Relaxed structures from a DFT study of these cases:
- a layer of atomic H on the Si-terminated IrSi(011) surface; axes b < a < c, 10.2 H atoms/nm²
- subsurface interstitial H under the Si-terminated IrSi(011) surface; axes b < a < c
- inward diffusion of H at the Si-terminated IrSi(011) surface; axes b < a < c
- outward diffusion of H at the Si-terminated IrSi(011) surface; axes b < a < c
- the transition state for diffusion of H into the Si-terminated IrSi(011) surface; axes b < a < c

They can include metastable forms, forms that only their symmetry keeps from distorting, and reference structures, such as a clean host or a free molecule. Many lattices were held, and may come from another functional. Learned potentials proposed many of the starting structures, and made any amorphous part.

A slab (8 H, 32 Ir and 32 Si atoms), relaxed in rev-vdW-DF2 with the first 20 atoms held:
72
Lattice="9.0045 0 0 -2.1388 8.7468 0 0 0 24.1" pbc="T T F"
Si 1.628 0.965 5.5
Si 7.384 2.563 5.5
Si 5.061 5.339 5.5
Si 1.812 6.936 5.5
Ir 3.87 0.513 6.288
Ir 8.356 0.492 6.288
Ir 2.784 4.865 6.288
Ir 7.303 4.887 6.288
Ir 0.675 2.987 6.55
Ir 5.194 3.008 6.55
Ir -0.377 7.381 6.55
Ir 4.108 7.36 6.55
Si 6.166 0.937 7.338
Si 2.918 2.535 7.338
Si 0.594 5.311 7.338
Si 6.351 6.908 7.338
Si 2.835 0.018 8.418
Si 8.591 1.615 8.418
Si 6.268 4.391 8.418
Si 3.02 5.989 8.418
Ir -0.514 3.928 9.198
Ir 4.004 3.92 9.216
Ir -1.558 8.296 9.223
Ir 2.927 8.297 9.227
Ir 6.386 2.033 9.437
Ir 1.865 2.061 9.432
Ir 0.84 6.411 9.462
Ir 5.328 6.414 9.457
Si 4.079 1.569 10.273
Si 1.818 4.356 10.309
Si -1.422 5.972 10.289
Si 5.278 8.71 10.302
H 6.317 1.658 11.263
Si 0.931 0.588 11.374
Si 7.67 3.459 11.379
Si 4.343 4.974 11.356
Si 2.042 7.752 11.38
Ir 5.369 2.914 12.218
Ir 4.293 7.272 12.246
Ir 0.865 2.882 12.252
Ir -0.204 7.275 12.254
Ir 3.249 1.033 12.449
Ir 2.159 5.416 12.45
Ir 6.663 5.421 12.432
Ir 7.733 1.028 12.471
Si 5.451 0.538 13.238
Si 3.133 3.348 13.158
Si -0.103 4.955 13.198
Si 6.584 7.721 13.194
Si 5.605 4.061 14.341
Si -0.21 2.434 14.397
Si 3.235 6.801 14.395
Si -0.011 8.4 14.404
Ir 5.479 6.335 15.048
Ir 2.016 1.954 15.061
Ir 6.552 1.968 15.117
Ir 0.981 6.335 15.071
Ir 8.895 0.108 15.206
Ir 3.327 4.47 15.199
Ir 7.838 4.498 15.205
Ir 4.407 0.101 15.261
Si 4.307 2.435 15.812
Si 1.05 4.026 16.093
Si -1.26 6.806 16.09
Si 4.512 8.37 16.11
H 1.799 1.669 16.633
H 5.335 6.027 16.621
H 1.226 6.539 16.648
H 6.862 2.205 16.681
H 1.011 3.93 17.59
H -1.187 6.874 17.587
H 4.476 8.27 17.608

A slab (8 H, 32 Ir and 32 Si atoms), relaxed in rev-vdW-DF2 with the first 20 atoms held:
72
Lattice="9.0045 0 0 -2.1388 8.7468 0 0 0 24.1" pbc="T T F"
Si 1.628 0.965 5.5
Si 7.384 2.563 5.5
Si 5.061 5.339 5.5
Si 1.812 6.936 5.5
Ir 3.87 0.513 6.288
Ir 8.356 0.492 6.288
Ir 2.784 4.865 6.288
Ir 7.303 4.887 6.288
Ir 0.675 2.987 6.55
Ir 5.194 3.008 6.55
Ir -0.377 7.381 6.55
Ir 4.108 7.36 6.55
Si 6.166 0.937 7.338
Si 2.918 2.535 7.338
Si 0.594 5.311 7.338
Si 6.351 6.908 7.338
Si 2.835 0.018 8.418
Si 8.591 1.615 8.418
Si 6.268 4.391 8.418
Si 3.02 5.989 8.418
Ir -0.493 3.937 9.161
Ir 3.997 3.926 9.193
Ir -1.567 8.3 9.223
Ir 2.939 8.301 9.212
Ir 1.896 2.043 9.46
Ir 6.41 2.046 9.467
Ir 0.84 6.421 9.457
Ir 5.335 6.408 9.459
Si 4.139 1.577 10.289
Si 1.81 4.342 10.304
Si -1.418 5.962 10.28
Si 5.242 8.716 10.295
Si 7.628 3.403 11.303
Si 4.327 4.935 11.349
Si 0.907 0.57 11.37
Si 2.019 7.722 11.354
Ir 5.34 2.888 12.247
Ir 4.279 7.233 12.229
Ir -0.223 7.251 12.243
Ir 0.82 2.857 12.259
Ir 3.205 1.023 12.426
Ir 7.692 1.013 12.445
Ir 2.135 5.386 12.439
Ir 6.643 5.39 12.403
Si 5.4 0.475 13.152
H 6.855 2.403 13.185
Si 3.101 3.331 13.167
Si -0.136 4.924 13.179
Si 6.565 7.699 13.178
Si -0.175 2.435 14.447
Si 5.585 4.065 14.362
Si 3.227 6.784 14.381
Si -0.02 8.394 14.391
Ir 5.472 6.332 15.041
Ir 2.026 1.936 15.097
Ir 0.971 6.329 15.052
Ir 4.418 0.1 15.217
Ir 8.883 0.1 15.189
Ir 6.56 1.967 15.183
Ir 3.317 4.463 15.208
Ir 7.837 4.493 15.211
Si 4.306 2.429 15.824
Si 1.051 4.036 16.107
Si -1.265 6.804 16.078
Si 4.501 8.359 16.102
H 5.348 6.031 16.616
H 1.221 6.549 16.626
H 1.821 1.655 16.67
H 6.884 2.21 16.73
H 1.008 3.944 17.603
H -1.187 6.876 17.575
H 4.444 8.233 17.597
